Relaxed crystal structures

CoTi2WN5 (Cmc21), relaxed in r2SCAN:
{"group": "Cmc2_1", "cell": {"a": 3.213, "b": 6.046, "c": 20.767}, "sites": [["Co", "4a", 0, 0.0379, 0], ["Ti", "4a", 0, 0.3622, 0.093], ["Ti", "4a", 0, 0.3687, 0.9044], ["W", "4a", 0, 0.0942, 0.2466], ["N", "4a", 0, 0.0377, 0.0977], ["N", "4a", 0, 0.0436, 0.9032], ["N", "4a", 0, 0.354, 0.9995], ["N", "4a", 0, 0.3553, 0.7979], ["N", "4a", 0, 0.3665, 0.2051]]}

CoTi2WN5 (Cm), relaxed in r2SCAN:
{"group": "Cm", "cell": {"a": 9.723, "b": 4.016, "c": 6.746, "beta": 133.84}, "sites": [["W", "2a", 0.2, 0, 0.8], ["Co", "2a", 0.7026, 0, 0.1003], ["Ti", "2a", 0.3451, 0, 0.5034], ["Ti", "2a", 0.575, 0, 0.3516], ["N", "2a", 0.4398, 0, -0.0552], ["N", "2a", 0.6307, 0, 0.7178], ["N", "2a", 0.8454, 0, 0.5234], ["N", "2a", 0.0937, 0, 0.3985], ["N", "2a", 0.2771, 0, 0.155]]}

CoTi2WN5 (P3m1), relaxed in r2SCAN:
{"group": "P3m1", "cell": {"a": 2.951, "c": 12.52}, "sites": [["N", "1a", 0, 0, 0], ["W", "1b", "1/3", "2/3", 0.0873], ["N", "1a", 0, 0, 0.1986], ["Ti", "1c", "2/3", "1/3", 0.3012], ["N", "1b", "1/3", "2/3", 0.3963], ["Ti", "1a", 0, 0, 0.5036], ["N", "1c", "2/3", "1/3", 0.5819], ["Co", "1c", "2/3", "1/3", 0.7337], ["N", "1b", "1/3", "2/3", 0.7733]]}

Ti4W2N7 (P-3m1), no spin, relaxed in r2SCAN:
{"group": "P-3m1", "cell": {"a": 2.952, "c": 17.725}, "sites": [["N", "1a", 0, 0, 0], ["Ti", "2d", "1/3", "2/3", 0.0709], ["N", "2d", "2/3", "1/3", 0.1397], ["Ti", "2c", 0, 0, 0.2062], ["N", "2d", "1/3", "2/3", 0.2796], ["W", "2d", "2/3", "1/3", 0.3586], ["N", "2d", "1/3", "2/3", 0.4196]]}

CoTi2WN5 (P1), relaxed in r2SCAN:
{"group": "P1", "cell": {"a": 3.03, "b": 5.384, "c": 6.329, "alpha": 79.41, "beta": 76.27, "gamma": 73.72}, "sites": [["Co", "1a", 0, 0, 0], ["Ti", "1a", 0.5628, 0.2559, 0.5688], ["Ti", "1a", 0.7588, 0.7035, 0.7416], ["W", "1a", 0.092, 0.4989, 0.164], ["N", "1a", 0.1511, 0.9918, 0.6652], ["N", "1a", 0.3421, 0.4423, 0.8372], ["N", "1a", 0.5639, 0.7663, 0.0756], ["N", "1a", 0.7433, 0.2355, 0.2277], ["N", "1a", 0.9795, 0.5303, 0.4706]]}

CoTi2WN5 (Cmme), relaxed in r2SCAN:
{"group": "Cmme", "cell": {"a": 6.21, "b": 7.872, "c": 9.469}, "sites": [["W", "4g", 0, 0.25, 0.1978], ["Ti", "4g", 0, 0.25, 0.814], ["Ti", "4a", 0.25, 0, 0], ["Co", "4f", 0.25, 0.25, 0.5], ["N", "4e", 0.25, 0.25, 0], ["N", "8m", 0, 0.0024, 0.1443], ["N", "8n", 0.2439, 0.25, 0.3075]]}

CoTi2WN5 (P-1), relaxed in r2SCAN:
{"group": "P-1", "cell": {"a": 5.284, "b": 5.146, "c": 8.141, "alpha": 68.37, "beta": 67.33, "gamma": 84.09}, "sites": [["W", "2i", 0.6434, 0.1474, 0.7846], ["Co", "2i", 0.6544, 0.1624, 0.2899], ["Ti", "2i", 0.2052, 0.4044, 0.5966], ["Ti", "2i", 0.1845, 0.4298, 0.0948], ["N", "2i", -0.0227, 0.0006, 0.7422], ["N", "2i", 0.5733, 0.214, 0.041], ["N", "2i", 0.5749, 0.2206, 0.5515], ["N", "2i", 0.184, 0.4184, 0.8481], ["N", "2i", 0.192, 0.4527, 0.3378]]}

CoTi2WN5 (Cm), relaxed in r2SCAN:
{"group": "Cm", "cell": {"a": 9.675, "b": 4.048, "c": 6.514, "beta": 134.02}, "sites": [["Ti", "2a", 0.2, 0, 0.8], ["Co", "2a", 0.7859, 0, 0.1628], ["Ti", "2a", 0.4067, 0, 0.5798], ["W", "2a", 0.6168, 0, 0.3512], ["N", "2a", 0.497, 0, -0.0197], ["N", "2a", 0.6881, 0, 0.7722], ["N", "2a", 0.9096, 0, 0.5747], ["N", "2a", 0.1296, 0, 0.4093], ["N", "2a", 0.3418, 0, 0.2056]]}

CoTi2WN5 (P1), relaxed in r2SCAN:
{"group": "P1", "cell": {"a": 4.014, "b": 5.23, "c": 5.33, "alpha": 87.15, "beta": 68.04, "gamma": 67.77}, "sites": [["Co", "1a", 0, 0, 0], ["Ti", "1a", 0.5982, 0.24, 0.5513], ["Ti", "1a", 0.7872, 0.7024, 0.7193], ["W", "1a", 0.1261, 0.4827, 0.1502], ["N", "1a", 0.0957, 0.3085, 0.4937], ["N", "1a", 0.2966, 0.6272, 0.7771], ["N", "1a", 0.5016, 0.0875, 0.9063], ["N", "1a", 0.697, 0.453, 0.1317], ["N", "1a", 0.8826, 0.851, 0.373]]}

CoTi2WN5 (C2/m), relaxed in r2SCAN:
{"group": "C2/m", "cell": {"a": 9.631, "b": 4.046, "c": 9.418, "beta": 85.67}, "sites": [["W", "4i", 0.3339, 0, 0.0638], ["Co", "4i", 0.0745, 0, 0.1697], ["Ti", "4i", 0.4698, 0, 0.3382], ["Ti", "4i", 0.1579, 0, 0.4493], ["N", "4i", 0.8545, 0, 0.0341], ["N", "4i", 0.5394, 0, 0.1389], ["N", "4i", 0.271, 0, 0.2541], ["N", "4i", 0.9713, 0, 0.3585], ["N", "4i", 0.6499, 0, 0.4556]]}

CoTi2WN5 (C2/m), relaxed in r2SCAN:
{"group": "C2/m", "cell": {"a": 9.622, "b": 4.012, "c": 9.726, "beta": 86.98}, "sites": [["W", "4i", 0.3524, 0, 0.0767], ["Co", "4i", 0.7149, 0, 0.2346], ["Ti", "4i", 0.4661, 0, 0.3393], ["Ti", "4i", 0.1492, 0, 0.4458], ["N", "4i", 0.826, 0, 0.0456], ["N", "4i", 0.5328, 0, 0.1422], ["N", "4i", 0.2678, 0, 0.2586], ["N", "4i", 0.9629, 0, 0.3692], ["N", "4i", 0.6508, 0, 0.454]]}

CoTi2WN5 (P-1), relaxed in r2SCAN:
{"group": "P-1", "cell": {"a": 5.262, "b": 5.356, "c": 7.983, "alpha": 67.05, "beta": 66.86, "gamma": 76.9}, "sites": [["W", "2i", 0.6485, 0.1727, 0.7913], ["Ti", "2i", 0.6002, 0.2166, 0.2875], ["Ti", "2i", 0.1776, 0.399, 0.6216], ["Co", "2i", 0.147, 0.3252, 0.1382], ["N", "2i", 0.0239, 0.0375, 0.7433], ["N", "2i", 0.5543, 0.1706, 0.0644], ["N", "2i", 0.5872, 0.2057, 0.5537], ["N", "2i", 0.2331, 0.447, 0.8363], ["N", "2i", 0.2147, 0.4404, 0.3377]]}

CoTi2WN5 (Cmc21), relaxed in r2SCAN:
{"group": "Cmc2_1", "cell": {"a": 3.94, "b": 9.81, "c": 10.044}, "sites": [["Ti", "4a", 0, 0.2139, 0.25], ["W", "4a", 0, 0.1272, 0.5426], ["Ti", "4a", 0, 0.1426, 0.9205], ["Co", "4a", 0, 0.5934, 0.1109], ["N", "4a", 0, 0.7562, 0.2404], ["N", "4a", 0, 0.0526, 0.1151], ["N", "4a", 0, 0.047, 0.3723], ["N", "4a", 0, 0.3326, 0.0656], ["N", "4a", 0, 0.3161, 0.4271]]}

CoTi2WN5 (C2/m), relaxed in r2SCAN:
{"group": "C2/m", "cell": {"a": 9.47, "b": 4.03, "c": 19.504, "beta": 86.65}, "sites": [["Co", "4i", 0.3142, 0, 0.7084], ["Co", "4i", 0.3389, 0, 0.2103], ["Ti", "4i", 0.1502, 0, 0.0268], ["Ti", "4i", 0.1533, 0, 0.5185], ["Ti", "4i", 0.4321, 0, 0.0802], ["Ti", "4i", 0.4453, 0, 0.579], ["W", "4i", 0.0618, 0, 0.6667], ["W", "4i", 0.0675, 0, 0.1817], ["N", "4i", 0.0444, 0, 0.928], ["N", "4i", 0.0472, 0, 0.4266], ["N", "4i", 0.1308, 0, 0.7667], ["N", "4i", 0.1521, 0, 0.2654], ["N", "4i", 0.2344, 0, 0.6169], ["N", "4i", 0.2359, 0, 0.1195], ["N", "4i", 0.3552, 0, 0.9832], ["N", "4i", 0.3576, 0, 0.4811], ["N", "4i", 0.4687, 0, 0.8293], ["N", "4i", 0.4734, 0, 0.3256]]}

LiTi2WN5 (Cm), no spin, relaxed in r2SCAN:
{"group": "Cm", "cell": {"a": 9.788, "b": 3.994, "c": 6.679, "beta": 133.81}, "sites": [["Ti", "2a", 0.2, 0, 0.8], ["Li", "2a", 0.8029, 0, 0.1853], ["Ti", "2a", 0.4225, 0, 0.6216], ["W", "2a", 0.5897, 0, 0.3385], ["N", "2a", 0.5065, 0, -0.0001], ["N", "2a", 0.6787, 0, 0.7706], ["N", "2a", 0.915, 0, 0.5908], ["N", "2a", 0.1491, 0, 0.4444], ["N", "2a", 0.3515, 0, 0.2115]]}

LiTi2WN5 (Cmc21), no spin, relaxed in r2SCAN:
{"group": "Cmc2_1", "cell": {"a": 3.9, "b": 9.842, "c": 9.97}, "sites": [["Ti", "4a", 0, 0.2178, 0.25], ["W", "4a", 0, 0.1262, 0.5578], ["Ti", "4a", 0, 0.1429, 0.9351], ["Li", "4a", 0, 0.5243, 0.3043], ["N", "4a", 0, 0.7576, 0.2438], ["N", "4a", 0, 0.0423, 0.1252], ["N", "4a", 0, 0.0525, 0.38], ["N", "4a", 0, 0.3169, 0.0643], ["N", "4a", 0, 0.3271, 0.4169]]}

CoTi2WN5 (Cm), relaxed in HSE06:
{"group": "Cm", "cell": {"a": 9.749, "b": 4.002, "c": 6.762, "beta": 133.89}, "sites": [["W", "2a", 0.2, 0, 0.8], ["Co", "2a", 0.7043, 0, 0.0932], ["Ti", "2a", 0.3418, 0, 0.4963], ["Ti", "2a", 0.5767, 0, 0.3562], ["N", "2a", 0.4365, 0, -0.054], ["N", "2a", 0.626, 0, 0.7103], ["N", "2a", 0.8411, 0, 0.5207], ["N", "2a", 0.0956, 0, 0.3987], ["N", "2a", 0.2784, 0, 0.1554]]}

CoTi2WN5 (Cm), relaxed in HSE06:
{"group": "Cm", "cell": {"a": 9.723, "b": 4.036, "c": 6.508, "beta": 134.39}, "sites": [["Ti", "2a", 0.2, 0, 0.8], ["Co", "2a", 0.8036, 0, 0.1762], ["Ti", "2a", 0.4083, 0, 0.5789], ["W", "2a", 0.6225, 0, 0.3553], ["N", "2a", 0.5064, 0, -0.01], ["N", "2a", 0.6935, 0, 0.7816], ["N", "2a", 0.9147, 0, 0.5781], ["N", "2a", 0.1375, 0, 0.4221], ["N", "2a", 0.3503, 0, 0.212]]}

CoTi2WN5 (Pmn21), relaxed in r2SCAN:
{"group": "Pmn2_1", "cell": {"a": 2.907, "b": 12.309, "c": 4.987}, "sites": [["Co", "2a", 0, 0.0912, 0], ["Ti", "2a", 0, 0.7075, 0.3519], ["Ti", "2a", 0, 0.8881, 0.9734], ["W", "2a", 0, 0.5062, 0.7041], ["N", "2a", 0, 0.0046, 0.3507], ["N", "2a", 0, 0.1949, 0.6869], ["N", "2a", 0, 0.3923, 0.0261], ["N", "2a", 0, 0.5975, 0.0467], ["N", "2a", 0, 0.8194, 0.6409]]}

CoTi2WN5 (Pm), no spin, relaxed in r2SCAN:
{"group": "Pm", "cell": {"a": 5.033, "b": 2.924, "c": 12.377, "beta": 83.23}, "sites": [["Co", "1a", 0.9696, 0, 0.0912], ["Ti", "1a", 0.4438, 0, 0.7148], ["Ti", "1a", 0.0085, 0, 0.8893], ["W", "1a", 0.5719, 0, 0.4947], ["N", "1a", 0.3461, 0, 0.0048], ["N", "1a", 0.6284, 0, 0.1951], ["N", "1a", 0.936, 0, 0.3828], ["N", "1a", 0.1883, 0, 0.5835], ["N", "1a", 0.6948, 0, 0.8214], ["Co", "1b", 0.5231, 0.5, 0.9098], ["Ti", "1b", 0.7767, 0.5, 0.2935], ["Ti", "1b", 0.4415, 0.5, 0.1141], ["W", "1b", 0.0205, 0.5, 0.4985], ["N", "1b", 0.846, 0.5, 0.9966], ["N", "1b", 0.2366, 0.5, 0.8062], ["N", "1b", 0.6462, 0.5, 0.6109], ["N", "1b", 0.4132, 0.5, 0.4084], ["N", "1b", 0.0857, 0.5, 0.1787]]}
